Relaxed structures from a DFT study of these cases:
- atomic C on the W(110) surface; 1.8 C atoms/nm²
- subsurface interstitial C under the W(110) surface; 1.8 C atoms/nm²
- inward diffusion of C at the W(110) surface; 1.8 C atoms/nm²
- outward diffusion of C at the W(110) surface; 1.8 C atoms/nm²
- the transition state for diffusion of C into the W(110) surface; 1.8 C atoms/nm²

They can include metastable forms, forms that only their symmetry keeps from distorting, and reference structures, such as a clean host or a free molecule. Many lattices were held, and may come from another functional. Learned potentials proposed many of the starting structures, and made any amorphous part.

A slab (1 C and 48 W atoms), relaxed in rev-vdW-DF2 with the first 16 atoms held:
49
Lattice="7.7703 0 0 -2.5901 7.3259 0 0 0 24.7" pbc="T T F"
W 0 0 5.5
W 2.59 0.916 5.5
W 5.18 1.831 5.5
W 0 2.747 5.5
W 2.59 3.663 5.5
W 5.18 4.579 5.5
W 0 5.494 5.5
W 2.59 6.41 5.5
W 3.885 0 7.743
W 6.475 0.916 7.743
W 1.295 1.831 7.743
W 3.885 2.747 7.743
W -1.295 3.663 7.743
W 1.295 4.579 7.743
W 3.885 5.494 7.743
W -1.295 6.41 7.743
W 0 0 9.992
W 2.59 0.916 9.985
W 5.18 1.832 9.992
W 0.001 2.747 9.989
W 2.59 3.663 9.992
W 5.18 4.579 9.986
W 0 5.494 9.992
W 2.59 6.411 9.989
W 3.883 0.001 12.231
W 6.475 0.916 12.222
W 1.297 1.83 12.231
W 3.884 2.746 12.233
W -1.292 3.661 12.227
W 1.295 4.579 12.222
W 3.882 5.496 12.227
W -1.294 6.411 12.233
W 0.035 2.723 14.442
W 2.556 6.435 14.442
W 2.59 0.916 14.505
W 5.188 1.846 14.495
W 2.601 3.675 14.495
W 5.18 4.579 14.458
W -0.011 5.482 14.495
W 5.172 7.312 14.495
W 3.865 0.014 16.642
W 6.475 0.916 16.644
W 1.315 1.817 16.642
W 1.295 4.579 16.644
W 3.919 2.794 16.726
W -1.238 3.622 16.662
W 3.828 5.535 16.662
W -1.329 6.363 16.726
C 5.18 4.579 17.778

A slab (1 C and 48 W atoms), relaxed in rev-vdW-DF2 with the first 16 atoms held:
49
Lattice="7.7703 0 0 -2.5901 7.3259 0 0 0 24.7" pbc="T T F"
W 0 0 5.5
W 2.59 0.916 5.5
W 5.18 1.831 5.5
W 0 2.747 5.5
W 2.59 3.663 5.5
W 5.18 4.579 5.5
W 0 5.494 5.5
W 2.59 6.41 5.5
W 3.885 0 7.743
W 6.475 0.916 7.743
W 1.295 1.831 7.743
W 3.885 2.747 7.743
W -1.295 3.663 7.743
W 1.295 4.579 7.743
W 3.885 5.494 7.743
W -1.295 6.41 7.743
W 7.769 0.001 9.994
W 2.59 0.915 9.981
W 5.181 1.83 9.994
W -0.004 2.742 10.002
W 2.583 3.668 9.983
W 5.18 4.578 9.981
W 0.007 5.489 9.983
W 2.594 6.415 10.002
W 3.884 0.008 12.228
W 1.296 1.823 12.228
W 3.848 2.773 12.192
W 6.467 3.661 12.228
W 1.295 4.579 12.246
W 3.894 5.496 12.228
W -1.258 6.384 12.192
W 6.475 0.916 12.295
W 2.59 0.915 14.509
C 6.475 0.915 14.496
W 4.889 2.037 14.499
W -0.023 2.715 14.51
W 2.536 3.701 14.504
W 5.18 4.578 14.509
W 0.054 5.456 14.504
W 2.612 6.441 14.51
W -2.3 7.12 14.498
W 6.475 0.915 16.605
W 1.298 1.831 16.687
W -1.296 3.665 16.687
W 1.295 4.578 16.686
W 3.886 5.491 16.687
W 1.292 7.325 16.687
W 3.847 2.773 16.762
W -1.257 6.382 16.762

A slab (1 C and 48 W atoms), relaxed in rev-vdW-DF2 with the first 16 atoms held:
49
Lattice="7.7703 0 0 -2.5901 7.3259 0 0 0 24.7" pbc="T T F"
W 0 0 5.5
W 2.59 0.916 5.5
W 5.18 1.831 5.5
W 0 2.747 5.5
W 2.59 3.663 5.5
W 5.18 4.579 5.5
W 0 5.494 5.5
W 2.59 6.41 5.5
W 3.885 0 7.743
W 6.475 0.916 7.743
W 1.295 1.831 7.743
W 3.885 2.747 7.743
W -1.295 3.663 7.743
W 1.295 4.579 7.743
W 3.885 5.494 7.743
W -1.295 6.41 7.743
W 7.766 0.004 9.993
W 2.59 0.915 10.046
W 5.184 1.827 9.993
W -0.03 2.768 9.959
W 2.585 3.665 9.993
W 5.18 4.579 10.005
W 0.005 5.492 9.993
W 2.62 6.389 9.959
W 1.018 2.027 12.249
W 1.572 7.13 12.249
C 2.59 0.915 12.254
W 6.475 0.915 12.26
W 3.859 2.71 12.261
W 6.424 3.698 12.257
W 1.295 4.578 12.26
W 3.936 5.458 12.257
W -1.269 6.446 12.261
W -0.002 0.006 14.532
W 2.59 0.915 14.486
W 5.182 1.824 14.532
W 2.583 3.661 14.532
W 5.18 4.578 14.524
W 0.007 5.494 14.532
W -0.034 2.77 14.568
W 2.623 6.386 14.568
W 3.882 0.001 16.699
W 6.475 0.915 16.708
W 1.297 1.829 16.699
W 3.878 2.737 16.682
W 6.464 3.67 16.712
W 1.295 4.578 16.708
W 3.896 5.486 16.712
W -1.288 6.419 16.683

A slab (1 C and 48 W atoms), relaxed in rev-vdW-DF2 with the first 16 atoms held:
49
Lattice="7.7703 0 0 -2.5901 7.3259 0 0 0 24.7" pbc="T T F"
W 0 0 5.5
W 2.59 0.916 5.5
W 5.18 1.831 5.5
W 0 2.747 5.5
W 2.59 3.663 5.5
W 5.18 4.579 5.5
W 0 5.494 5.5
W 2.59 6.41 5.5
W 3.885 0 7.743
W 6.475 0.916 7.743
W 1.295 1.831 7.743
W 3.885 2.747 7.743
W -1.295 3.663 7.743
W 1.295 4.579 7.743
W 3.885 5.494 7.743
W -1.295 6.41 7.743
W 2.595 0.91 9.988
W 5.179 1.828 9.992
W 0 2.747 9.985
W 2.592 3.664 9.989
W 5.173 4.581 9.988
W 0.001 5.497 9.989
W 2.594 6.415 9.994
W 5.178 7.324 9.992
W 6.473 0.913 12.241
W 1.306 1.821 12.206
W 3.887 2.738 12.239
W 6.461 3.67 12.206
W 1.306 4.595 12.211
W 3.88 5.497 12.248
W -1.304 6.409 12.239
W 1.299 7.322 12.248
W 0.067 2.841 14.325
W 2.565 0.904 14.486
W 2.609 3.638 14.493
W 5.177 4.552 14.486
W -0.03 5.504 14.493
W 2.572 6.385 14.521
W 5.188 1.796 14.553
W 5.144 7.322 14.553
C 7.039 1.713 15.816
W 1.264 1.766 16.626
W 6.423 3.612 16.626
W 3.862 2.66 16.731
W 1.266 4.538 16.661
W 3.876 5.368 16.676
W -1.369 6.359 16.731
W 1.179 7.276 16.676
W 6.234 0.575 17.178

A slab (1 C and 48 W atoms), relaxed in rev-vdW-DF2 with the first 16 atoms held:
49
Lattice="7.7703 0 0 -2.5901 7.3259 0 0 0 24.7" pbc="T T F"
W 0 0 5.5
W 2.59 0.916 5.5
W 5.18 1.831 5.5
W 0 2.747 5.5
W 2.59 3.663 5.5
W 5.18 4.579 5.5
W 0 5.494 5.5
W 2.59 6.41 5.5
W 3.885 0 7.743
W 6.475 0.916 7.743
W 1.295 1.831 7.743
W 3.885 2.747 7.743
W -1.295 3.663 7.743
W 1.295 4.579 7.743
W 3.885 5.494 7.743
W -1.295 6.41 7.743
W 2.571 0.927 9.964
W 5.199 1.857 9.966
W -0.006 2.747 10.014
W 2.582 3.661 10
W 5.182 4.573 10.014
W -0.005 5.487 10
W 2.607 6.396 9.964
W 5.182 7.318 10
W 3.987 0.144 12.04
W 6.5 0.885 12.255
W 1.282 1.802 12.254
W 3.849 2.76 12.255
W 6.44 3.613 12.281
W 1.246 4.566 12.289
W 3.861 5.472 12.254
W -1.29 6.359 12.289
C 0.582 6.318 13.408
W 2.541 0.773 14.52
W 5.118 1.743 14.534
W 2.472 6.316 14.52
W -0.057 2.59 14.563
W 2.5 3.548 14.568
W 5.051 4.472 14.563
W 5.102 7.203 14.568
W -0.202 5.209 14.83
W 6.371 0.786 16.716
W 1.202 1.698 16.738
W 3.798 2.606 16.716
W 3.79 5.362 16.738
W 1.208 7.202 16.732
W 6.342 3.475 16.808
W 1.237 4.399 16.809
W -1.444 6.295 16.809
